Relaxed point defects in Be2CuBS4 (Pmn21)

Each is one defect in a periodic cell, named by the atoms that it adds and removes. Nearby atoms may have rearranged, and its site needn't be the most stable one. Unless it was free, the lattice is the bulk crystal's, which may come from another functional.

Ni in place of one Cu atom (B8Be16Cu7NiS32, charge +1, atomic moments summing to 1.8 μB), loosely relaxed in r2SCAN:
64
Lattice="6.9292 5.8327 -5.6563 6.9292 -5.8327 -5.6563 -6.9292 5.8327 -5.6563" pbc="T T T"
S 6.93 4.062 -15.054
S 5.029 6.806 -14.912
Be 5.198 4.801 -14.165
S 3.473 1.766 -12.231
S 10.39 1.766 -12.232
S 3.467 7.597 -12.224
S 1.564 4.854 -12.032
S 5.367 4.864 -12.048
S 6.931 2.125 -11.891
Be 1.726 1.005 -11.388
Be 12.136 1.004 -11.388
Be 5.207 1.022 -11.342
Be 8.656 1.022 -11.342
Cu 3.468 3.832 -11.303
B 6.931 3.984 -11.345
Be 1.718 6.839 -11.343
Be 5.177 6.823 -11.32
S 6.931 -1.743 -9.38
S 0.001 4.013 -9.377
S 6.931 4.074 -9.398
S 1.902 0.975 -9.255
S 5.01 0.967 -9.218
S 8.851 0.967 -9.218
S -1.886 6.802 -9.224
S 1.889 6.801 -9.225
S 5.026 6.81 -9.211
S 3.462 -2.117 -9.07
S 10.399 -2.118 -9.07
S 3.465 3.724 -9.067
Be 1.734 -1.031 -8.509
Be 5.181 -1.012 -8.497
Be 8.68 -1.012 -8.497
B 3.467 1.88 -8.505
B 10.394 1.88 -8.505
Cu 6.93 1.99 -8.488
Be -1.754 4.835 -8.494
Be 1.757 4.835 -8.494
Be 5.194 4.829 -8.508
B 3.455 7.684 -8.519
Cu 0.002 7.825 -8.47
Ni 0 1.944 -8.422
S 3.466 1.764 -6.567
S 1.565 -0.97 -6.393
S 5.369 -0.978 -6.376
S -5.36 4.855 -6.392
S -1.568 4.871 -6.38
S 1.571 4.87 -6.38
S 5.364 4.854 -6.392
S 6.931 -3.722 -6.255
S 0.003 2.142 -6.157
S 6.931 2.122 -6.244
B 6.931 -1.876 -5.701
Be 1.757 0.989 -5.664
Be 5.214 1.006 -5.686
B 0.002 4.03 -5.665
B 6.931 3.98 -5.695
Cu 3.464 -2.001 -5.647
Cu -3.462 3.833 -5.645
Cu 3.465 3.833 -5.645
S 1.907 0.977 -3.556
S 3.467 -2.109 -3.411
Be 1.738 -1.004 -2.852
B 3.477 1.851 -2.862
Cu 0.002 2.001 -2.835

Ni in place of one Cu atom (B8Be16Cu7NiS32, charge +3, atomic moments summing to 1.8 μB), loosely relaxed in r2SCAN:
64
Lattice="6.9292 5.8327 -5.6563 6.9292 -5.8327 -5.6563 -6.9292 5.8327 -5.6563" pbc="T T T"
S 6.927 4.062 -15.041
S 5.054 6.795 -14.842
Be 5.184 4.792 -14.144
B 3.478 7.703 -14.139
S 3.456 1.757 -12.231
S 10.404 1.754 -12.232
S 3.465 7.597 -12.207
S 1.564 4.872 -12.052
S 5.368 4.843 -12.033
S 6.93 2.103 -11.892
Be 1.719 1.001 -11.341
Be 5.2 1.016 -11.332
Be 8.663 1.015 -11.335
Be 12.144 1.005 -11.34
Cu 3.456 3.825 -11.317
B 6.932 3.952 -11.319
Be 1.724 6.847 -11.321
Be 5.2 6.822 -11.337
S 6.928 -1.784 -9.416
S 6.931 4.042 -9.381
S -0.016 4.191 -9.404
S 1.903 0.921 -9.192
S 5.024 0.982 -9.214
S 8.856 0.987 -9.218
S -1.916 6.831 -9.201
S 1.92 6.817 -9.205
S 5.057 6.793 -9.219
S 3.478 -2.124 -9.069
S 10.376 -2.105 -9.067
S 3.456 3.699 -9.072
Ni 0.036 2.079 -8.603
Be 1.751 -1.066 -8.486
Be 5.191 -1.011 -8.52
Be 8.662 -1.004 -8.516
B 3.468 1.85 -8.484
Cu 6.938 1.978 -8.48
Be 5.192 4.809 -8.504
Be -1.78 4.865 -8.494
Be 1.77 4.852 -8.498
B 3.496 7.685 -8.519
Cu 0.004 7.818 -8.481
S 3.467 1.762 -6.552
S 1.561 -0.99 -6.377
S 5.356 -0.96 -6.403
S -5.371 4.858 -6.384
S -1.571 4.87 -6.391
S 1.568 4.866 -6.393
S 5.369 4.859 -6.381
S 0 2.11 -6.318
S 6.93 -3.699 -6.209
S 6.927 2.109 -6.234
Cu 3.471 -2.009 -5.662
B 6.924 -1.833 -5.693
Be 1.733 0.99 -5.682
Be 5.207 1.014 -5.663
Cu -3.467 3.836 -5.656
Cu 3.466 3.835 -5.656
B 0 3.978 -5.704
B 6.931 3.96 -5.671
S 1.881 0.97 -3.564
S 3.466 -2.117 -3.416
B 3.443 1.867 -2.861
Be 1.735 -1.013 -2.849
Cu 0.003 1.999 -2.816

Ni in place of one Cu atom (B8Be16Cu7NiS32, atomic moments summing to 1 μB), loosely relaxed in r2SCAN:
64
Lattice="6.9292 5.8327 -5.6563 6.9292 -5.8327 -5.6563 -6.9292 5.8327 -5.6563" pbc="T T T"
S 6.932 4.062 -15.061
S 5.085 6.803 -14.88
Be 5.202 4.821 -14.17
S 3.466 1.763 -12.23
S 10.399 1.761 -12.229
S 3.476 7.595 -12.229
S 1.573 4.866 -12.049
S 5.366 4.859 -12.048
S 6.932 2.122 -11.896
Be 1.717 1.012 -11.354
Be 12.149 1.013 -11.352
Be 5.204 1.015 -11.343
Be 8.661 1.014 -11.343
Cu 3.467 3.832 -11.305
B 6.932 3.983 -11.349
Be 1.728 6.845 -11.347
Be 5.212 6.839 -11.345
S 6.932 -1.741 -9.39
S -0.001 4.104 -9.413
S 6.932 4.071 -9.399
S 1.859 0.958 -9.231
S 5.004 0.979 -9.222
S 8.866 0.977 -9.222
S -1.897 6.816 -9.226
S 1.902 6.813 -9.225
S 5.033 6.804 -9.224
S 3.467 -2.119 -9.072
S 10.398 -2.116 -9.072
S 3.457 3.714 -9.069
Be 1.735 -1.016 -8.513
Be 5.183 -1.002 -8.512
Be 8.681 -1.002 -8.511
B 3.434 1.856 -8.521
B 10.433 1.861 -8.52
Cu 6.934 1.987 -8.493
Ni 0.011 2.072 -8.451
Be -1.737 4.839 -8.509
Be 1.741 4.837 -8.508
Be 5.188 4.824 -8.516
B 3.471 7.686 -8.523
Cu 0.003 7.825 -8.477
S 3.458 1.762 -6.573
S 1.569 -0.973 -6.391
S 5.362 -0.967 -6.394
S -5.361 4.86 -6.395
S -1.564 4.869 -6.388
S 1.566 4.866 -6.386
S 5.367 4.861 -6.394
S 6.933 -3.704 -6.262
S 6.932 2.12 -6.253
S 0.001 2.135 -6.234
B 6.932 -1.847 -5.706
Be 1.72 1.009 -5.69
Be 5.207 1.012 -5.691
Cu -3.46 3.834 -5.651
Cu 3.466 3.834 -5.651
B 0 3.993 -5.68
B 6.932 3.979 -5.7
Cu 3.468 -2.001 -5.65
S 1.903 0.973 -3.569
S 3.477 -2.114 -3.414
Be 1.746 -1.007 -2.859
B 3.465 1.856 -2.867
Cu 0.004 2.005 -2.837

Ni in place of one Cu atom (B20Be40Cu19NiS80, charge -1), relaxed in r2SCAN:
160
Lattice="13.8583 0 0 6.9292 -5.8327 -11.3126 6.9292 11.6654 -5.6563" pbc="T T T"
S 13.857 4.065 -15.046
S 20.787 4.069 -15.043
S 18.872 6.801 -14.869
S 22.701 6.8 -14.869
S 15.692 6.856 -14.832
S 25.882 6.857 -14.832
S 17.309 3.728 -14.714
S 24.263 3.728 -14.713
B 17.322 1.865 -14.17
B 24.253 1.864 -14.17
Be 19.039 4.827 -14.165
Be 22.535 4.827 -14.165
Be 12.139 4.881 -14.164
Be 15.577 4.881 -14.164
Cu 13.858 1.992 -14.128
Cu 20.787 1.99 -14.126
S 10.394 1.766 -12.216
S 17.325 1.767 -12.216
S 17.316 7.595 -12.218
S 24.258 7.595 -12.218
S 12.294 -0.971 -12.035
S 15.423 -0.971 -12.035
S 19.223 -0.969 -12.036
S 22.352 -0.969 -12.037
S 12.295 4.87 -12.035
S 15.42 4.869 -12.036
S 19.221 4.86 -12.039
S 22.353 4.861 -12.039
S 13.859 -3.721 -11.889
S 20.788 -3.714 -11.904
S 13.859 2.117 -11.891
S 20.788 2.115 -11.891
S 20.787 7.947 -11.894
S 13.859 7.96 -11.95
Be 12.172 6.872 -11.357
Be 15.545 6.87 -11.356
Be 8.641 -4.811 -11.284
Be 12.127 -4.825 -11.326
Be 15.591 -4.825 -11.326
Be 19.077 -4.81 -11.285
Cu 10.392 -1.993 -11.293
Cu 17.326 -1.993 -11.293
B 13.858 -1.857 -11.341
B 20.788 -1.858 -11.328
Be 8.654 1.002 -11.324
Be 12.135 1.012 -11.331
Be 15.584 1.011 -11.331
Be 19.064 1.003 -11.325
Cu 10.402 3.848 -11.3
Cu 17.315 3.848 -11.3
B 13.857 3.988 -11.348
B 20.787 3.98 -11.345
Be 19.053 6.846 -11.339
Be 22.522 6.845 -11.338
S 6.929 -1.834 -9.383
S 13.858 -1.768 -9.388
S 13.858 4.073 -9.389
S 20.787 4.068 -9.388
S 8.826 0.956 -9.207
S 11.957 0.973 -9.208
S 15.76 0.971 -9.208
S 18.892 0.957 -9.207
S 8.829 6.805 -9.21
S 11.959 6.811 -9.214
S 15.756 6.809 -9.213
S 18.885 6.806 -9.21
S 10.393 -2.116 -9.062
S 17.322 -2.116 -9.061
S 10.394 3.718 -9.063
S 17.321 3.717 -9.062
S 10.392 9.551 -9.06
S 17.322 9.552 -9.061
B 10.365 -3.984 -8.519
B 17.351 -3.984 -8.519
Cu 13.858 -3.857 -8.478
Be 8.638 -1.059 -8.507
Be 19.079 -1.06 -8.507
Be 12.109 -1.017 -8.507
Be 15.607 -1.017 -8.506
B 10.385 1.85 -8.519
B 17.333 1.85 -8.519
Cu 6.931 1.983 -8.471
Cu 13.86 1.994 -8.47
Be 8.67 4.824 -8.506
Be 12.117 4.833 -8.509
Be 15.599 4.833 -8.508
Be 19.046 4.823 -8.507
B 10.397 7.686 -8.514
B 17.319 7.687 -8.514
Cu 13.858 7.822 -8.471
Cu 20.786 7.822 -8.468
Ni 6.93 -3.819 -8.443
S 10.392 1.764 -6.563
S 17.326 1.764 -6.563
S 10.393 7.599 -6.558
S 17.325 7.599 -6.558
S 5.366 -0.973 -6.382
S 8.491 -0.974 -6.382
S 12.292 -0.972 -6.38
S 15.424 -0.972 -6.381
S 8.496 4.86 -6.381
S 12.294 4.863 -6.383
S 15.424 4.862 -6.382
S 19.222 4.861 -6.381
S 8.493 10.703 -6.372
S 12.292 10.692 -6.379
S 15.424 10.692 -6.38
S 19.222 10.703 -6.372
S 6.931 2.115 -6.234
S 13.859 2.116 -6.235
S 6.93 7.948 -6.232
S 13.859 7.947 -6.232
B 6.928 -1.874 -5.692
B 13.858 -1.854 -5.687
Be 5.208 0.995 -5.678
Be 8.653 0.993 -5.677
Be 12.131 1.008 -5.675
Be 15.588 1.007 -5.675
B 6.929 3.977 -5.686
B 13.859 3.981 -5.685
Be 8.653 6.843 -5.672
Be 12.133 6.844 -5.674
Be 15.585 6.843 -5.674
Be 19.065 6.844 -5.673
B 6.928 9.817 -5.682
B 13.858 9.812 -5.684
Cu 10.387 -1.995 -5.644
Cu 17.33 -1.994 -5.643
Cu 10.398 3.839 -5.638
Cu 17.325 3.839 -5.638
Cu 10.389 9.679 -5.635
Cu 17.326 9.678 -5.635
S 6.929 -1.768 -3.73
S 13.858 -1.764 -3.73
S 6.929 4.07 -3.731
S 13.858 4.073 -3.734
S 5.029 0.971 -3.552
S 8.828 0.971 -3.551
S 11.957 0.973 -3.553
S 15.759 0.971 -3.553
S 5.027 6.805 -3.551
S 8.83 6.805 -3.55
S 11.955 6.807 -3.552
S 15.76 6.806 -3.552
S 3.464 3.718 -3.404
S 10.393 3.719 -3.404
B 3.465 1.853 -2.852
B 10.394 1.853 -2.851
Be 5.195 -1.012 -2.847
Be 8.663 -1.012 -2.846
Be 12.118 -1.006 -2.837
Be 15.597 -1.006 -2.836
Cu 6.929 1.991 -2.812
Cu 13.859 1.995 -2.816
Be 5.188 4.826 -2.844
Be 8.67 4.826 -2.843
Be 12.119 4.827 -2.838
Be 15.597 4.827 -2.838
S 3.46 1.761 -0.9
S 10.4 1.761 -0.9
